Relaxed structures from a DFT study of cyclo[C(CH2CH3)CH2CH2CHCHCH] adsorbed on Mo(111)

They can include metastable forms and reference structures, such as a clean host or a free molecule. Learned potentials proposed many of the starting structures, and made any amorphous part.

A slab (C8H12Mo84), relaxed in rev-vdW-DF2 with the first 42 atoms held:
104
Lattice="11.7814 0 0 -5.8907 10.203 0 0 0 27.5" pbc="T T F"
Mo 9.257 0.486 6
Mo 1.683 1.943 6
Mo 5.891 3.401 6
Mo -1.683 4.859 6
Mo 2.525 6.316 6
Mo 6.732 7.774 6
Mo -0.841 9.231 6
Mo 6.732 0.972 6.909
Mo -0.841 2.429 6.909
Mo 3.366 3.887 6.909
Mo 7.574 5.344 6.909
Mo 0 6.802 6.909
Mo 4.208 8.26 6.909
Mo -3.366 9.717 6.909
Mo 0 0 7.818
Mo 4.208 1.458 7.818
Mo 8.415 2.915 7.818
Mo 0.842 4.373 7.818
Mo 5.049 5.83 7.818
Mo -2.525 7.288 7.818
Mo 1.683 8.745 7.818
Mo 9.257 0.486 8.727
Mo 1.683 1.943 8.727
Mo 5.891 3.401 8.727
Mo -1.683 4.859 8.727
Mo 2.525 6.316 8.727
Mo 6.732 7.774 8.727
Mo -0.841 9.231 8.727
Mo 6.732 0.972 9.636
Mo -0.841 2.429 9.636
Mo 3.366 3.887 9.636
Mo 7.574 5.344 9.636
Mo 0 6.802 9.636
Mo 4.208 8.26 9.636
Mo -3.366 9.717 9.636
Mo 0 0 10.545
Mo 4.208 1.458 10.545
Mo 8.415 2.915 10.545
Mo 0.842 4.373 10.545
Mo 5.049 5.83 10.545
Mo -2.525 7.288 10.545
Mo 1.683 8.745 10.545
Mo 9.253 0.484 11.465
Mo 1.683 1.945 11.461
Mo 5.887 3.399 11.469
Mo -1.681 4.861 11.469
Mo 2.525 6.319 11.461
Mo 6.73 7.773 11.467
Mo -0.837 9.235 11.471
Mo 6.729 0.979 12.387
Mo -0.856 2.431 12.389
Mo 3.37 3.878 12.391
Mo 7.575 5.33 12.396
Mo 0.006 6.804 12.389
Mo 4.204 8.256 12.389
Mo -3.364 9.713 12.391
Mo 11.777 0.001 13.291
Mo 4.223 1.453 13.302
Mo 8.385 2.889 13.278
Mo 0.838 4.372 13.285
Mo 5.046 5.83 13.296
Mo -2.535 7.283 13.291
Mo 1.67 8.772 13.307
Mo 9.232 0.495 14.223
Mo 1.667 1.948 14.246
Mo 5.894 3.394 14.258
Mo -1.69 4.854 14.257
Mo 2.519 6.315 14.258
Mo 6.72 7.773 14.275
Mo -0.837 9.229 14.251
Mo -0.863 2.423 15.016
Mo 3.372 3.868 15.015
Mo 7.57 5.319 15.026
Mo 0.005 6.808 15.025
Mo 4.187 8.274 15.023
Mo -3.359 9.722 15.014
Mo 6.719 0.949 15.196
Mo 0.004 0.002 15.733
Mo 0.855 4.371 15.729
Mo 5.016 5.841 15.737
Mo -2.535 7.285 15.73
Mo 4.17 1.434 15.797
Mo 1.708 8.646 15.807
Mo 8.465 3.002 15.901
C 7.041 0.338 17.331
C 5.657 0.861 17.403
H -2.194 3.849 17.361
H 4.936 0.022 17.541
H 6.125 3.852 17.635
H 9.108 0.876 17.735
C 8.089 1.275 17.687
H 1.311 9.498 17.742
C 7.861 2.617 18.055
C 9.062 3.483 18.342
C 5.44 1.965 18.444
H 4.419 2.395 18.363
C 6.459 3.101 18.38
H 8.065 5.396 18.659
H 9.874 2.882 18.786
C 8.826 4.763 19.138
H -2.024 5.346 19.2
H 5.482 1.489 19.444
H 6.476 3.624 19.352
H 8.498 4.535 20.163

A slab (C8H12Mo84), relaxed in rev-vdW-DF2 with the first 42 atoms held:
104
Lattice="11.7814 0 0 -5.8907 10.203 0 0 0 27.5" pbc="T T F"
Mo 9.257 0.486 6
Mo 1.683 1.943 6
Mo 5.891 3.401 6
Mo -1.683 4.859 6
Mo 2.525 6.316 6
Mo 6.732 7.774 6
Mo -0.841 9.231 6
Mo 6.732 0.972 6.909
Mo -0.841 2.429 6.909
Mo 3.366 3.887 6.909
Mo 7.574 5.344 6.909
Mo 0 6.802 6.909
Mo 4.208 8.26 6.909
Mo -3.366 9.717 6.909
Mo 0 0 7.818
Mo 4.208 1.458 7.818
Mo 8.415 2.915 7.818
Mo 0.842 4.373 7.818
Mo 5.049 5.83 7.818
Mo -2.525 7.288 7.818
Mo 1.683 8.745 7.818
Mo 9.257 0.486 8.727
Mo 1.683 1.943 8.727
Mo 5.891 3.401 8.727
Mo -1.683 4.859 8.727
Mo 2.525 6.316 8.727
Mo 6.732 7.774 8.727
Mo -0.841 9.231 8.727
Mo 6.732 0.972 9.636
Mo -0.841 2.429 9.636
Mo 3.366 3.887 9.636
Mo 7.574 5.344 9.636
Mo 0 6.802 9.636
Mo 4.208 8.26 9.636
Mo -3.366 9.717 9.636
Mo 0 0 10.545
Mo 4.208 1.458 10.545
Mo 8.415 2.915 10.545
Mo 0.842 4.373 10.545
Mo 5.049 5.83 10.545
Mo -2.525 7.288 10.545
Mo 1.683 8.745 10.545
Mo 9.255 0.488 11.466
Mo 1.683 1.942 11.462
Mo 5.892 3.396 11.47
Mo -1.682 4.861 11.463
Mo 2.525 6.315 11.468
Mo 6.732 7.772 11.466
Mo -0.844 9.235 11.472
Mo 6.725 0.957 12.387
Mo -0.848 2.427 12.384
Mo 3.366 3.874 12.388
Mo 7.575 5.332 12.389
Mo 0.007 6.809 12.392
Mo 4.199 8.255 12.393
Mo -3.363 9.714 12.4
Mo 4.223 1.451 13.305
Mo 8.392 2.892 13.306
Mo 0.836 4.373 13.286
Mo 5.044 5.834 13.292
Mo -2.529 7.287 13.294
Mo 1.664 8.776 13.281
Mo 5.886 10.195 13.292
Mo 9.232 0.477 14.221
Mo 5.887 3.394 14.246
Mo 1.658 1.94 14.254
Mo -1.687 4.859 14.254
Mo 2.512 6.323 14.25
Mo 6.726 7.766 14.27
Mo -0.834 9.23 14.262
Mo -0.869 2.42 15.014
Mo 3.362 3.875 15.013
Mo 7.575 5.324 15.024
Mo 0.009 6.814 15.021
Mo 4.184 8.27 15.026
Mo -3.354 9.72 15.02
Mo 6.728 0.99 15.196
Mo 0.82 4.354 15.732
Mo 5.046 5.825 15.728
Mo -2.539 7.263 15.737
Mo -5.88 10.2 15.733
Mo 4.174 1.48 15.8
Mo 8.471 2.994 15.802
Mo 1.702 8.644 15.903
C 7.253 1.458 17.325
C 5.773 1.456 17.404
H 2.361 7.384 17.402
H 5.398 2.497 17.545
H -0.715 8.701 17.636
C 7.914 0.213 17.679
H 9.007 0.237 17.701
H 7.769 2.378 17.736
C 1.341 9.25 18.065
H 4.079 0.46 18.379
C 2.098 7.983 18.366
C -0.144 9.289 18.384
C 5.185 0.504 18.453
H 4.145 8.729 18.552
H 1.424 7.28 18.881
C 3.425 8.117 19.116
H 3.884 7.128 19.263
H 5.4 0.937 19.45
H -0.301 8.779 19.352
H 3.266 8.58 20.102

A slab (C8H12Mo84), relaxed in rev-vdW-DF2 with the first 42 atoms held:
104
Lattice="11.7814 0 0 -5.8907 10.203 0 0 0 27.5" pbc="T T F"
Mo 9.257 0.486 6
Mo 1.683 1.943 6
Mo 5.891 3.401 6
Mo -1.683 4.859 6
Mo 2.525 6.316 6
Mo 6.732 7.774 6
Mo -0.841 9.231 6
Mo 6.732 0.972 6.909
Mo -0.841 2.429 6.909
Mo 3.366 3.887 6.909
Mo 7.574 5.344 6.909
Mo 0 6.802 6.909
Mo 4.208 8.26 6.909
Mo -3.366 9.717 6.909
Mo 0 0 7.818
Mo 4.208 1.458 7.818
Mo 8.415 2.915 7.818
Mo 0.842 4.373 7.818
Mo 5.049 5.83 7.818
Mo -2.525 7.288 7.818
Mo 1.683 8.745 7.818
Mo 9.257 0.486 8.727
Mo 1.683 1.943 8.727
Mo 5.891 3.401 8.727
Mo -1.683 4.859 8.727
Mo 2.525 6.316 8.727
Mo 6.732 7.774 8.727
Mo -0.841 9.231 8.727
Mo 6.732 0.972 9.636
Mo -0.841 2.429 9.636
Mo 3.366 3.887 9.636
Mo 7.574 5.344 9.636
Mo 0 6.802 9.636
Mo 4.208 8.26 9.636
Mo -3.366 9.717 9.636
Mo 0 0 10.545
Mo 4.208 1.458 10.545
Mo 8.415 2.915 10.545
Mo 0.842 4.373 10.545
Mo 5.049 5.83 10.545
Mo -2.525 7.288 10.545
Mo 1.683 8.745 10.545
Mo 9.255 0.486 11.46
Mo 1.684 1.945 11.463
Mo 5.896 3.405 11.47
Mo -1.685 4.858 11.469
Mo 2.527 6.32 11.461
Mo 6.731 7.773 11.47
Mo -0.843 9.231 11.472
Mo 6.735 0.97 12.392
Mo -0.847 2.428 12.385
Mo 3.372 3.887 12.392
Mo 7.574 5.349 12.374
Mo -0.012 6.801 12.394
Mo 4.21 8.249 12.39
Mo -3.367 9.709 12.399
Mo 11.774 0.005 13.289
Mo 4.2 1.456 13.295
Mo 8.402 2.938 13.304
Mo 0.845 4.375 13.29
Mo 5.073 5.827 13.308
Mo -2.557 7.255 13.295
Mo 1.673 8.741 13.29
Mo -1.692 4.877 14.218
Mo 6.743 7.785 14.241
Mo 9.253 0.474 14.254
Mo 1.675 1.962 14.264
Mo 5.891 3.403 14.259
Mo 2.527 6.323 14.252
Mo -0.875 9.203 14.276
Mo 6.734 0.97 15.019
Mo -0.86 2.444 15.012
Mo 3.379 3.903 15.027
Mo -0.011 6.794 15.024
Mo 4.215 8.244 15.017
Mo -3.376 9.733 15.019
Mo 7.562 5.305 15.189
Mo 11.745 0.035 15.732
Mo 4.201 1.454 15.736
Mo 0.865 4.377 15.736
Mo 1.682 8.742 15.735
Mo 8.436 2.802 15.793
Mo 5.031 5.835 15.805
Mo -2.497 7.338 15.888
H -4.074 8.089 17.121
C 7.963 4.683 17.31
C 6.663 5.407 17.387
H 7.941 3.625 17.712
H 5.853 4.684 17.654
C -2.622 5.414 17.694
H -1.691 4.842 17.752
C -2.594 6.754 18.087
C -3.894 7.513 18.11
H 5.743 7.238 18.155
C 6.656 6.629 18.309
H -0.485 6.809 18.477
H -1.265 8.392 18.551
C -1.398 7.328 18.817
H -3.85 8.331 18.847
H 6.633 6.29 19.363
C -1.54 7.194 20.342
H -1.61 6.136 20.632
H -2.443 7.706 20.709
H -0.673 7.637 20.852

A slab (C8H12Mo84), relaxed in rev-vdW-DF2 with the first 42 atoms held:
104
Lattice="11.7814 0 0 -5.8907 10.203 0 0 0 27.5" pbc="T T F"
Mo 9.257 0.486 6
Mo 1.683 1.943 6
Mo 5.891 3.401 6
Mo -1.683 4.859 6
Mo 2.525 6.316 6
Mo 6.732 7.774 6
Mo -0.841 9.231 6
Mo 6.732 0.972 6.909
Mo -0.841 2.429 6.909
Mo 3.366 3.887 6.909
Mo 7.574 5.344 6.909
Mo 0 6.802 6.909
Mo 4.208 8.26 6.909
Mo -3.366 9.717 6.909
Mo 0 0 7.818
Mo 4.208 1.458 7.818
Mo 8.415 2.915 7.818
Mo 0.842 4.373 7.818
Mo 5.049 5.83 7.818
Mo -2.525 7.288 7.818
Mo 1.683 8.745 7.818
Mo 9.257 0.486 8.727
Mo 1.683 1.943 8.727
Mo 5.891 3.401 8.727
Mo -1.683 4.859 8.727
Mo 2.525 6.316 8.727
Mo 6.732 7.774 8.727
Mo -0.841 9.231 8.727
Mo 6.732 0.972 9.636
Mo -0.841 2.429 9.636
Mo 3.366 3.887 9.636
Mo 7.574 5.344 9.636
Mo 0 6.802 9.636
Mo 4.208 8.26 9.636
Mo -3.366 9.717 9.636
Mo 0 0 10.545
Mo 4.208 1.458 10.545
Mo 8.415 2.915 10.545
Mo 0.842 4.373 10.545
Mo 5.049 5.83 10.545
Mo -2.525 7.288 10.545
Mo 1.683 8.745 10.545
Mo 9.257 0.488 11.46
Mo 1.681 1.943 11.466
Mo 5.895 3.406 11.471
Mo -1.686 4.857 11.466
Mo 2.524 6.318 11.461
Mo 6.729 7.771 11.47
Mo -0.84 9.233 11.469
Mo 6.738 0.973 12.389
Mo -0.845 2.426 12.388
Mo 3.368 3.884 12.39
Mo 7.571 5.352 12.387
Mo -0.014 6.803 12.388
Mo 4.212 8.251 12.391
Mo -3.365 9.703 12.397
Mo 11.778 0 13.296
Mo 4.198 1.454 13.291
Mo 8.402 2.941 13.306
Mo 0.837 4.375 13.291
Mo 5.065 5.827 13.303
Mo -2.554 7.262 13.281
Mo 1.679 8.743 13.285
Mo -1.707 4.867 14.223
Mo 2.51 6.322 14.247
Mo 9.253 0.482 14.256
Mo 1.671 1.946 14.272
Mo 5.895 3.399 14.25
Mo 6.737 7.769 14.258
Mo -0.851 9.227 14.256
Mo 6.737 0.977 15.024
Mo -0.862 2.444 15.022
Mo 3.374 3.893 15.014
Mo -0.026 6.796 15.018
Mo 4.214 8.241 15.016
Mo -3.37 9.697 15.024
Mo 7.564 5.32 15.198
Mo 11.75 0.013 15.737
Mo 4.196 1.456 15.729
Mo 0.847 4.374 15.732
Mo 1.696 8.745 15.729
Mo 8.439 2.81 15.805
Mo 5.015 5.81 15.798
Mo -2.473 7.372 15.901
C 7.883 4.692 17.325
C 6.508 5.24 17.405
H -1.388 8.294 17.4
H 5.775 4.41 17.545
H -4.739 8.211 17.641
H 8.024 3.646 17.736
H -1.818 5.182 17.695
C -2.826 5.606 17.676
C -3.03 6.943 18.062
H 5.3 6.792 18.374
C 7.357 7.452 18.386
C -1.858 7.841 18.364
C 6.312 6.342 18.452
H -0.233 6.392 18.563
H -2.226 8.746 18.872
C -0.678 7.229 19.121
H 0.114 7.979 19.267
H -4.38 7.981 19.356
H 6.348 5.862 19.45
H -1.001 6.863 20.107

A slab (C8H12Mo84), relaxed in rev-vdW-DF2 with the first 42 atoms held:
104
Lattice="11.7814 0 0 -5.8907 10.203 0 0 0 27.5" pbc="T T F"
Mo 9.257 0.486 6
Mo 1.683 1.943 6
Mo 5.891 3.401 6
Mo -1.683 4.859 6
Mo 2.525 6.316 6
Mo 6.732 7.774 6
Mo -0.841 9.231 6
Mo 6.732 0.972 6.909
Mo -0.841 2.429 6.909
Mo 3.366 3.887 6.909
Mo 7.574 5.344 6.909
Mo 0 6.802 6.909
Mo 4.208 8.26 6.909
Mo -3.366 9.717 6.909
Mo 0 0 7.818
Mo 4.208 1.458 7.818
Mo 8.415 2.915 7.818
Mo 0.842 4.373 7.818
Mo 5.049 5.83 7.818
Mo -2.525 7.288 7.818
Mo 1.683 8.745 7.818
Mo 9.257 0.486 8.727
Mo 1.683 1.943 8.727
Mo 5.891 3.401 8.727
Mo -1.683 4.859 8.727
Mo 2.525 6.316 8.727
Mo 6.732 7.774 8.727
Mo -0.841 9.231 8.727
Mo 6.732 0.972 9.636
Mo -0.841 2.429 9.636
Mo 3.366 3.887 9.636
Mo 7.574 5.344 9.636
Mo 0 6.802 9.636
Mo 4.208 8.26 9.636
Mo -3.366 9.717 9.636
Mo 0 0 10.545
Mo 4.208 1.458 10.545
Mo 8.415 2.915 10.545
Mo 0.842 4.373 10.545
Mo 5.049 5.83 10.545
Mo -2.525 7.288 10.545
Mo 1.683 8.745 10.545
Mo 9.255 0.485 11.47
Mo 1.682 1.943 11.472
Mo 5.888 3.401 11.46
Mo -1.682 4.86 11.464
Mo 2.529 6.32 11.47
Mo 6.73 7.773 11.469
Mo -0.839 9.235 11.461
Mo 6.734 0.961 12.39
Mo -0.843 2.42 12.399
Mo 3.368 3.885 12.392
Mo 7.568 5.343 12.385
Mo 0.005 6.802 12.392
Mo 4.208 8.265 12.374
Mo -3.379 9.716 12.394
Mo 4.197 1.452 13.29
Mo 8.408 2.919 13.289
Mo 0.833 4.37 13.295
Mo 5.035 5.854 13.304
Mo -2.521 7.29 13.291
Mo 1.707 8.742 13.308
Mo 5.858 10.169 13.294
Mo 9.267 0.498 14.242
Mo 6.723 7.792 14.216
Mo 1.648 1.911 14.272
Mo 5.887 3.389 14.252
Mo -1.693 4.876 14.265
Mo 2.525 6.318 14.256
Mo -0.84 9.237 14.252
Mo 6.737 0.956 15.018
Mo -0.849 2.441 15.019
Mo 3.367 3.884 15.016
Mo 7.554 5.358 15.013
Mo 0.013 6.818 15.026
Mo -3.379 9.709 15.027
Mo 4.2 8.225 15.188
Mo 4.211 1.455 15.735
Mo 8.381 2.948 15.732
Mo 0.833 4.373 15.735
Mo -2.501 7.29 15.737
Mo 5.068 5.712 15.792
Mo 1.665 8.75 15.804
Mo 0.028 0.048 15.902
H 10.229 0.797 17.15
C 4.592 7.594 17.301
C 3.29 8.311 17.386
H 2.484 7.583 17.648
H 4.579 6.532 17.698
H 6.714 7.748 17.744
C 5.787 8.326 17.682
H 1.782 1.693 17.862
C 10.408 0.211 18.131
C 5.823 9.66 18.107
H 2.374 10.136 18.17
C 3.286 9.524 18.316
H -3.909 9.526 18.7
H 10.44 1.018 18.878
C 1.455 1.415 18.878
C -4.793 10.133 18.961
H 0.602 2.063 19.137
H 3.261 9.174 19.367
H 2.272 1.651 19.576
H -5.039 9.887 20.014
